Relaxed surfaces of Ga2Zn5Mg17Se24 (Pm)

Miller indices refer to the conventional cell with roughly a = 14.4 Å, b = 8.3 Å, c = 10.2 Å, beta = 90.0°. A slab's termination, or an adsorbate's site, needn't be the most stable one. Unless it was free, the lattice is the bulk crystal's, which may come from another functional.

A (010) slab (4 Ga, 34 Mg, 48 Se and 10 Zn atoms), relaxed in r2SCAN with the first 48 atoms held:
96
Lattice="10.1966 0 0 -0.0392 14.4258 0 0 0 28.972" pbc="T T F"
Ga 8.581 0.015 11.321
Mg 3.356 2.297 11.321
Se 5.931 2.497 11.321
Zn 6.771 4.788 11.321
Se 9.253 4.833 11.321
Mg 10.138 7.225 11.321
Se 2.525 7.277 11.321
Zn 3.441 9.548 11.321
Se 5.878 9.671 11.321
Se 9.465 11.895 11.321
Mg 6.871 12.116 11.321
Se 2.442 14.357 11.321
Mg 6.771 1.198 13.409
Mg -0.001 3.648 13.402
Se 2.56 3.598 13.445
Mg 3.406 6.002 13.38
Se 5.958 5.979 13.353
Mg 6.745 8.399 13.368
Se 2.608 10.721 13.449
Mg -0.018 10.779 13.449
Mg 3.38 13.287 13.373
Se 9.353 1.27 13.458
Se 9.314 8.377 13.471
Se 5.927 13.149 13.49
Se 2.565 0.053 15.482
Zn 3.35 2.41 15.482
Se 5.82 2.408 15.482
Mg 6.793 4.778 15.482
Se 9.375 4.919 15.482
Zn 10.124 7.234 15.482
Se 2.502 7.319 15.482
Ga 3.391 9.604 15.482
Se 5.833 9.637 15.482
Zn 6.733 12.046 15.482
Se 9.224 11.996 15.482
Mg -0.04 14.422 15.482
Se 9.353 1.27 17.506
Se 2.56 3.598 17.52
Se 9.314 8.377 17.494
Se 2.608 10.721 17.516
Mg -0.018 10.779 17.516
Se 5.927 13.149 17.475
Mg 6.771 1.198 17.556
Mg -0.001 3.648 17.562
Mg 3.406 6.002 17.585
Se 5.958 5.979 17.611
Mg 6.745 8.399 17.597
Mg 3.38 13.287 17.592
Se 5.851 2.351 6.999
Se 9.48 4.891 6.966
Se 9.236 11.896 6.992
Se 2.558 14.402 7.014
Se 2.571 7.316 7.115
Se 5.821 9.583 7.084
Zn 3.579 2.062 7.634
Mg 7.04 4.485 7.56
Mg 0.119 14.146 7.562
Zn 0.195 6.935 7.668
Zn 6.968 11.71 7.655
Ga 3.585 9.336 7.786
Se 9.275 1.357 9.075
Mg 10.104 10.822 9.135
Se 5.887 13.174 9.146
Mg 6.719 1.235 9.158
Se 2.547 3.601 9.199
Mg 10.184 3.708 9.16
Se 9.302 8.408 9.184
Mg 3.341 13.356 9.213
Mg 3.415 5.988 9.257
Se 5.962 5.992 9.284
Mg 6.739 8.405 9.257
Se 2.543 10.796 9.313
Se 5.945 2.441 19.64
Se 9.231 4.782 19.641
Se 2.52 7.277 19.614
Se 5.896 9.667 19.632
Se 9.43 12.092 19.556
Mg 3.357 2.397 19.744
Mg 10.126 7.174 19.724
Zn 3.439 9.558 19.747
Mg 6.868 12.098 19.705
Se 2.442 14.4 19.651
Zn 6.757 4.77 19.761
Ga 9.982 0.329 20.057
Mg 3.536 5.664 21.334
Mg 6.946 8.077 21.33
Mg 0.235 10.526 21.256
Mg 3.716 12.953 21.292
Mg 7.054 1.25 21.691
Mg 10.052 3.4 21.708
Se 2.69 10.694 21.722
Se 2.399 3.519 21.789
Se 5.974 5.845 21.793
Se 9.366 8.358 21.828
Se 6.119 13.281 21.791
Se 8.541 2.33 23.254

A (101) slab (4 Ga, 34 Mg, 48 Se and 10 Zn atoms), relaxed in r2SCAN with the first 42 atoms held:
96
Lattice="8.3223 0 0 0 17.6883 0 0 0 30.2313" pbc="T T F"
Mg 0 5.969 12.534
Se 2.124 4.447 12.638
Se 6.199 4.447 12.638
Zn 4.161 5.874 12.596
Se 2.169 10.395 12.595
Se 6.154 10.395 12.595
Zn 4.161 11.76 12.614
Se 2.15 16.246 12.597
Se 6.172 16.246 12.597
Zn 4.161 17.647 12.596
Mg 0 17.662 12.602
Mg 0 11.783 12.768
Se 4.161 7.304 14.608
Se 4.161 13.243 14.617
Se 0 1.427 14.738
Se 4.161 1.379 14.745
Mg 2.059 2.977 14.719
Mg 6.263 2.977 14.719
Mg 2.088 8.842 14.683
Mg 6.235 8.842 14.683
Mg 2.127 14.787 14.692
Mg 6.195 14.787 14.692
Se 0 7.297 14.751
Se 0 13.464 14.755
Ga 0 10.854 15.476
Ga 4.161 0.03 16.792
Zn 0 0.105 16.8
Se 2.032 4.472 16.788
Se 6.29 4.472 16.788
Zn 0 5.914 16.761
Mg 4.161 5.935 16.774
Se 2.137 10.277 16.832
Se 6.185 10.277 16.832
Mg 4.161 11.804 16.782
Se 2.128 16.354 16.799
Se 6.195 16.354 16.799
Se 4.161 1.416 18.802
Mg 2.047 2.954 18.83
Mg 6.276 2.954 18.83
Se 0 7.313 18.812
Se 0 13.293 18.768
Se 0 1.414 18.859
Ga 0 5.986 7.787
Se 2.009 4.277 8.29
Se 6.313 4.277 8.29
Se 2.032 16.276 8.31
Se 6.29 16.276 8.31
Se 2.137 10.412 8.434
Se 6.185 10.412 8.434
Mg 4.161 5.378 8.736
Zn 0 17.367 8.948
Mg 4.161 17.53 8.874
Zn 0 11.481 9.102
Ga 4.161 11.459 9.109
Mg 2.044 3.039 10.437
Mg 6.278 3.039 10.437
Mg 2.037 14.865 10.401
Mg 6.285 14.865 10.401
Se 4.161 7.276 10.534
Se 0 7.414 10.452
Se 0 1.46 10.557
Mg 2.094 8.774 10.574
Mg 6.228 8.774 10.574
Se 0 13.299 10.611
Se 4.161 13.303 10.582
Se 4.161 1.53 10.736
Mg 2.09 8.823 18.886
Mg 6.232 8.823 18.886
Se 4.161 13.251 18.92
Mg 2.047 14.712 18.88
Mg 6.275 14.712 18.88
Se 4.161 7.286 18.965
Se 2.142 4.432 20.921
Se 6.18 4.432 20.921
Se 2.12 10.378 20.94
Se 6.202 10.378 20.94
Mg 0 11.906 20.917
Se 2.147 16.281 20.932
Se 6.175 16.281 20.932
Mg 0 5.894 20.983
Zn 4.161 5.909 21.024
Zn 4.161 11.801 20.989
Zn 4.161 17.675 21.017
Mg 0 17.675 21.07
Mg 2.093 2.577 22.62
Mg 6.229 2.577 22.62
Mg 2.11 8.471 22.592
Mg 6.213 8.471 22.592
Mg 2.107 14.347 22.583
Mg 6.215 14.347 22.583
Se 4.161 1.273 23.069
Se 4.161 7.139 23.117
Se 0 7.261 23.124
Se 4.161 13.044 23.093
Se 0 1.384 23.196
Se 0 13.184 23.154

A (310) slab (6 Ga, 51 Mg, 72 Se and 15 Zn atoms), relaxed in r2SCAN with the first 48 atoms held:
144
Lattice="10.1966 0 0 -0.0392 28.8349 0 0 0 24.9304" pbc="T T F"
Se 5.927 1.25 11.324
Mg 3.316 8.366 11.34
Se 9.426 27.58 11.324
Mg 10.157 3.612 11.43
Mg 6.732 6.009 11.433
Se 2.521 10.856 11.405
Mg 6.754 13.211 11.407
Mg 3.367 15.643 11.414
Se 5.919 15.655 11.382
Mg 10.099 18.038 11.444
Mg 6.706 20.397 11.436
Se 9.275 20.476 11.366
Ga 3.352 22.831 11.422
Se 2.568 25.15 11.371
Mg 10.14 25.18 11.422
Mg 3.38 1.218 11.503
Se 2.526 3.64 11.479
Se 9.314 6.002 11.52
Se 5.892 8.466 11.513
Mg 10.156 10.844 11.469
Se 9.336 13.281 11.529
Se 2.485 18.064 11.488
Se 5.793 22.847 11.45
Mg 6.832 27.691 11.515
Se 2.568 21.629 13.406
Ga 8.542 0.019 13.528
Mg 6.732 2.418 13.507
Se 9.314 2.497 13.545
Zn 3.311 4.82 13.52
Se 5.781 4.819 13.518
Se 2.521 7.179 13.53
Zn 6.731 9.612 13.497
Se 9.214 9.635 13.536
Mg 3.367 12.002 13.518
Se 5.919 11.968 13.512
Zn 10.085 14.439 13.533
Se 9.275 16.752 13.517
Mg 6.706 16.853 13.484
Zn 3.402 19.2 13.455
Mg 10.14 21.658 13.457
Se 9.185 24.027 13.492
Zn 6.694 24.053 13.536
Se 5.888 26.329 13.494
Se 2.403 28.812 13.455
Mg 10.156 7.24 13.551
Se 2.463 14.482 13.607
Se 5.839 19.262 13.562
Mg 3.341 26.5 13.555
Ga 3.318 0.983 6.686
Se 2.571 3.673 7.02
Se 5.965 1.489 7.139
Se 5.895 8.446 7.147
Se 9.304 27.788 7.084
Se 2.621 10.94 7.208
Se 9.333 13.203 7.211
Se 6.02 15.779 7.176
Se 2.542 18.105 7.196
Se 9.454 20.617 7.182
Se 5.896 22.898 7.156
Se 2.561 25.465 7.192
Se 9.409 6.197 7.361
Mg 3.466 8.633 7.63
Mg 0.226 3.805 7.661
Mg 6.89 6.223 7.676
Mg 0.197 11.025 7.704
Mg 6.917 13.521 7.678
Mg 3.593 15.924 7.712
Mg 0.128 18.364 7.712
Mg 7.016 20.775 7.713
Mg 3.519 23.278 7.745
Mg 0.137 25.653 7.746
Mg 6.912 28.117 7.697
Mg 0.066 0.025 9.231
Zn 6.671 2.305 9.241
Mg 3.356 4.498 9.212
Zn 3.341 26.61 9.213
Se 2.619 0.064 9.308
Se 2.354 7.097 9.344
Mg 6.671 9.541 9.301
Zn 3.329 11.96 9.308
Mg 10.145 14.401 9.307
Zn 6.727 16.798 9.274
Se 5.926 19.138 9.338
Mg 3.355 19.242 9.321
Zn 10.066 21.644 9.306
Se 9.261 23.946 9.33
Mg 6.684 24.132 9.25
Se 9.217 2.435 9.369
Se 5.907 4.753 9.397
Ga 10.099 7.111 9.444
Se 9.303 9.473 9.424
Se 5.826 11.981 9.356
Se 2.529 14.324 9.378
Se 9.216 16.796 9.361
Se 5.818 26.515 9.375
Se 2.437 21.673 9.452
Mg 3.295 1.108 15.548
Se 2.496 3.617 15.503
Se 5.894 8.432 15.498
Se 9.273 13.201 15.507
Se 2.541 17.951 15.507
Se 9.381 20.43 15.521
Se 5.876 22.832 15.507
Se 9.288 6.081 15.644
Se 2.491 10.844 15.62
Se 5.807 15.626 15.592
Ga 3.351 15.672 15.577
Se 2.417 25.244 15.597
Se 5.884 1.273 15.667
Mg 10.131 3.613 15.698
Mg 6.706 5.955 15.662
Mg 3.33 8.369 15.683
Mg 10.107 10.762 15.7
Mg 6.702 13.168 15.665
Mg 10.074 18.056 15.651
Mg 6.867 20.486 15.697
Mg 3.311 22.865 15.723
Se 9.193 27.51 15.689
Mg 6.626 27.611 15.716
Mg 10.046 25.086 15.77
Zn 3.653 12.347 17.078
Mg 0.114 0.284 17.244
Zn 6.984 2.763 17.187
Zn 0.193 7.556 17.191
Mg 0.153 14.729 17.164
Zn 6.972 17.19 17.159
Zn 3.432 26.797 17.158
Mg 3.54 5.043 17.272
Mg 6.937 9.846 17.285
Mg 3.633 19.549 17.279
Mg 6.876 24.359 17.315
Se 2.671 14.533 17.583
Se 2.435 21.606 17.681
Se 2.545 0.063 17.771
Se 9.263 2.517 17.818
Se 5.974 4.856 17.824
Se 2.472 7.288 17.811
Se 9.369 9.635 17.843
Se 5.877 12.091 17.816
Se 9.242 16.849 17.761
Se 6.048 19.224 17.803
Se 9.245 23.947 17.847
Se 5.689 26.507 17.819
Ga 9.928 21.404 18.27

A (100) slab (4 Ga, 34 Mg, 48 Se and 10 Zn atoms), relaxed in r2SCAN with the first 40 atoms held:
96
Lattice="10.1966 0 0 0 16.6446 0 0 0 28.8664" pbc="T T F"
Mg 3.316 0 11.887
Mg 3.316 8.322 11.887
Zn 3.311 4.161 12
Se 5.781 4.161 11.999
Zn 3.311 12.483 12
Se 5.781 12.483 11.999
Se 5.892 0 12.087
Se 5.892 8.322 12.087
Se 2.521 2.124 13.189
Mg 10.156 2.081 13.238
Se 2.521 6.199 13.189
Mg 10.156 6.241 13.238
Se 2.521 10.446 13.189
Mg 10.156 10.404 13.238
Se 2.521 14.521 13.189
Mg 10.156 14.563 13.238
Zn 6.731 0 14.378
Se 9.214 0 14.423
Mg 6.754 4.161 14.368
Zn 6.731 8.322 14.378
Se 9.214 8.322 14.423
Mg 6.754 12.483 14.368
Se 9.336 4.161 14.509
Se 9.336 12.483 14.509
Se 5.919 2.032 15.57
Mg 3.367 2.059 15.592
Mg 3.367 6.263 15.592
Se 5.919 6.29 15.57
Mg 3.367 10.381 15.592
Se 5.919 10.354 15.57
Mg 3.367 14.586 15.592
Se 5.919 14.612 15.57
Mg 10.099 0 16.815
Zn 10.085 4.161 16.825
Mg 10.099 8.322 16.815
Zn 10.085 12.483 16.825
Se 2.485 0 16.867
Se 2.463 4.161 16.909
Se 2.485 8.322 16.867
Se 2.463 12.483 16.909
Se 9.018 13.494 7.245
Zn 7.041 12.422 7.897
Mg 7.771 15.852 7.897
Ga 8.07 8.079 8.008
Se 6.387 1.587 8.28
Se 6.129 10.298 8.321
Se 6.333 6.166 8.361
Se 5.744 14.413 8.476
Mg 4.005 1.983 8.803
Mg 3.963 6.39 8.931
Mg 3.701 10.359 8.947
Mg 3.341 14.553 8.949
Ga 9.889 0.182 9.244
Se 2.344 0.135 9.465
Se 2.756 4.14 9.515
Se 2.477 8.286 9.481
Mg 9.918 12.65 9.561
Se 2.369 12.409 9.661
Mg 0.261 4.331 10.1
Mg 6.817 2.071 10.758
Se 9.409 2.154 10.803
Mg 6.903 6.217 10.849
Se 9.43 6.427 10.809
Se 9.341 10.527 10.793
Mg 6.866 10.393 10.875
Mg 6.72 14.561 10.919
Se 9.287 14.805 10.858
Mg 6.682 6.215 17.933
Mg 6.761 1.838 17.982
Se 9.326 2.2 18.041
Mg 6.564 10.509 18.007
Se 9.283 14.456 17.981
Mg 6.671 14.657 18.101
Se 9.282 6.263 18.184
Se 9.264 10.393 18.186
Se 5.794 4.073 19.023
Se 5.871 8.295 19.139
Zn 3.343 8.307 19.218
Ga 3.463 12.568 19.202
Zn 3.528 16.621 19.192
Ga 3.195 4.088 19.3
Se 5.85 12.539 19.254
Se 5.908 0.007 19.399
Mg 8.25 8.332 19.773
Mg 0.269 15.096 20.193
Mg 0.554 10.068 20.328
Se 2.68 2.09 20.406
Se 2.802 6.182 20.41
Se 2.964 10.464 20.402
Se 2.72 14.509 20.381
Mg 0.084 1.98 20.583
Zn 7.495 4.002 20.588
Mg 0.26 6.136 20.693
Se 9.316 16.641 21.595
Se 9.676 8.344 21.742
Se 9.356 4.126 21.833

A (010) slab (8 Ga, 68 Mg, 96 Se and 20 Zn atoms), relaxed in r2SCAN:
192
Lattice="10.1966 0 0 -0.0783 28.8517 0 0 0 30.9646" pbc="T T F"
Se 8.992 11.67 6.854
Se 5.648 2.419 6.995
Se 9.289 4.942 7.074
Se 5.563 9.51 7.143
Se 2.315 7.294 7.238
Se 2.249 28.739 7.431
Zn 6.848 11.579 7.599
Mg 6.858 4.502 7.664
Zn 3.457 1.917 7.798
Zn 10.137 6.983 7.854
Ga 3.379 9.267 7.915
Se 6.206 27.434 8.799
Mg 6.623 1.063 8.919
Mg 9.865 10.94 9.026
Se 5.735 13.228 8.988
Se 9.371 15.489 9.023
Se 9.37 22.661 8.983
Se 9.208 1.382 9.146
Se 2.503 17.996 9.108
Se 5.995 20.378 9.094
Se 2.79 25.037 9.111
Mg 3.736 27.433 9.056
Mg 10.095 3.736 9.2
Se 2.453 3.6 9.315
Mg 3.299 5.981 9.299
Mg 6.613 8.436 9.289
Se 5.844 6.021 9.422
Se 9.169 8.48 9.418
Se 2.325 10.732 9.451
Mg 0.358 24.766 9.491
Mg 6.91 15.459 9.571
Mg 0.099 17.698 9.644
Mg 3.575 20.169 9.64
Mg 6.957 22.626 9.597
Mg 0.823 28.587 9.562
Mg 3.366 13.064 9.702
Se 9.607 26.557 11.013
Mg 6.9 26.703 11.096
Mg 3.276 16.828 11.236
Zn 6.698 19.345 11.167
Mg -0.046 21.635 11.16
Zn 3.503 24.069 11.16
Se 2.77 28.781 11.216
Ga 8.298 0.321 11.291
Se 5.987 2.489 11.278
Se 9.225 4.919 11.349
Se 5.789 9.803 11.333
Se 9.391 11.972 11.334
Mg 6.793 12.319 11.297
Ga 8.67 14.46 11.261
Se 5.84 17.024 11.26
Se 9.188 19.259 11.312
Se 2.539 21.764 11.324
Se 5.96 24.204 11.316
Mg 3.415 2.406 11.401
Zn 6.747 4.805 11.423
Se 2.475 7.307 11.397
Se 2.357 14.451 11.425
Mg 10.081 7.31 11.51
Zn 3.366 9.574 11.548
Mg -0.044 25.367 13.244
Mg 6.74 15.663 13.284
Se 5.927 20.485 13.292
Se 9.317 22.92 13.303
Mg 10.174 3.754 13.43
Mg 3.392 6.05 13.44
Se 5.942 6.046 13.417
Mg 6.686 8.494 13.37
Se 9.332 15.701 13.402
Se 2.503 18.086 13.414
Mg 10.135 18.129 13.413
Mg 3.37 20.501 13.382
Mg 6.735 22.909 13.359
Se 2.571 25.182 13.374
Se 5.912 27.617 13.414
Mg 3.368 27.679 13.395
Mg 6.677 1.278 13.508
Se 9.272 1.405 13.475
Se 2.548 3.648 13.501
Se 2.537 10.817 13.55
Mg 10.101 10.893 13.522
Se 5.885 13.216 13.531
Mg 3.343 13.374 13.476
Se 9.249 8.494 13.61
Zn 10.067 21.795 15.335
Se 2.521 0.132 15.404
Mg 10.143 0.07 15.444
Zn 3.308 16.905 15.423
Se 5.774 16.905 15.374
Mg 6.749 19.285 15.406
Se 9.33 19.461 15.448
Ga 3.316 24.101 15.401
Zn 6.667 26.534 15.423
Se 9.165 26.493 15.355
Zn 3.347 2.479 15.541
Se 9.369 5.035 15.516
Se 2.475 7.393 15.508
Se 5.799 9.707 15.499
Zn 6.706 12.108 15.541
Mg 10.104 14.496 15.52
Se 2.436 21.819 15.457
Se 5.759 24.133 15.466
Se 5.813 2.479 15.591
Mg 6.788 4.859 15.558
Zn 10.106 7.369 15.63
Ga 3.355 9.675 15.564
Se 9.204 12.067 15.61
Se 2.482 14.557 15.56
Se 9.21 22.92 17.354
Se 2.498 25.243 17.415
Mg 10.062 25.319 17.442
Se 5.846 27.642 17.433
Mg 6.637 15.704 17.457
Se 9.233 15.831 17.49
Se 2.509 18.074 17.464
Mg 10.134 18.18 17.534
Mg 3.353 20.475 17.525
Se 5.903 20.472 17.547
Mg 3.304 27.799 17.489
Se 9.371 1.276 17.563
Se 2.542 3.66 17.551
Mg 10.175 3.703 17.551
Mg 3.409 6.075 17.583
Mg 6.774 8.483 17.606
Se 2.61 10.756 17.591
Se 5.951 13.191 17.55
Mg 3.408 13.253 17.57
Mg 6.647 22.92 17.595
Mg 6.779 1.237 17.681
Se 5.967 6.059 17.673
Se 9.356 8.494 17.661
Mg -0.005 10.942 17.72
Zn 3.327 24 19.416
Se 2.396 0.026 19.54
Zn 6.708 19.231 19.542
Mg 10.042 21.736 19.454
Se 2.578 7.338 19.64
Se 5.999 9.778 19.649
Mg 3.376 16.831 19.564
Se 9.186 19.344 19.615
Se 2.436 21.733 19.568
Se 5.75 24.229 19.632
Se 9.352 26.397 19.63
Ga 8.709 0.034 19.704
Mg 3.315 2.402 19.729
Se 5.879 2.598 19.705
Se 9.227 4.833 19.653
Se 2.809 14.356 19.749
Ga 8.259 14.747 19.673
Se 5.948 16.915 19.686
Mg 6.754 26.745 19.667
Zn 6.737 4.919 19.798
Mg -0.007 7.209 19.804
Zn 3.542 9.643 19.805
Mg 6.939 12.277 19.869
Se 9.646 12.131 19.952
Mg 0.138 3.272 21.321
Mg 3.614 5.743 21.324
Mg 3.327 27.49 21.263
Mg 6.95 1.033 21.394
Mg 6.996 8.2 21.367
Mg 0.862 14.162 21.402
Mg 0.397 10.34 21.474
Se 5.805 20.447 21.543
Se 9.13 22.905 21.546
Se 2.286 25.158 21.513
Se 2.414 18.026 21.65
Mg 3.26 20.407 21.665
Mg 6.574 22.862 21.675
Se 9.169 15.808 21.819
Mg 10.056 18.162 21.765
Se 9.41 1.063 21.942
Se 2.543 3.57 21.857
Se 6.034 5.952 21.87
Se 2.83 10.611 21.854
Mg 3.776 13.008 21.909
Mg 9.825 25.366 21.939
Se 9.41 8.235 21.981
Mg 6.584 15.489 22.046
Se 5.696 27.654 21.977
Se 6.245 13.008 22.165
Ga 3.34 23.693 23.05
Zn 10.098 21.409 23.111
Zn 3.417 16.343 23.166
Mg 6.818 18.927 23.301
Zn 6.809 26.005 23.365
Se 2.289 14.313 23.534
Se 2.276 21.72 23.727
Se 5.524 23.936 23.822
Se 9.25 19.368 23.891
Se 5.609 16.845 23.969
Se 8.953 26.096 24.111
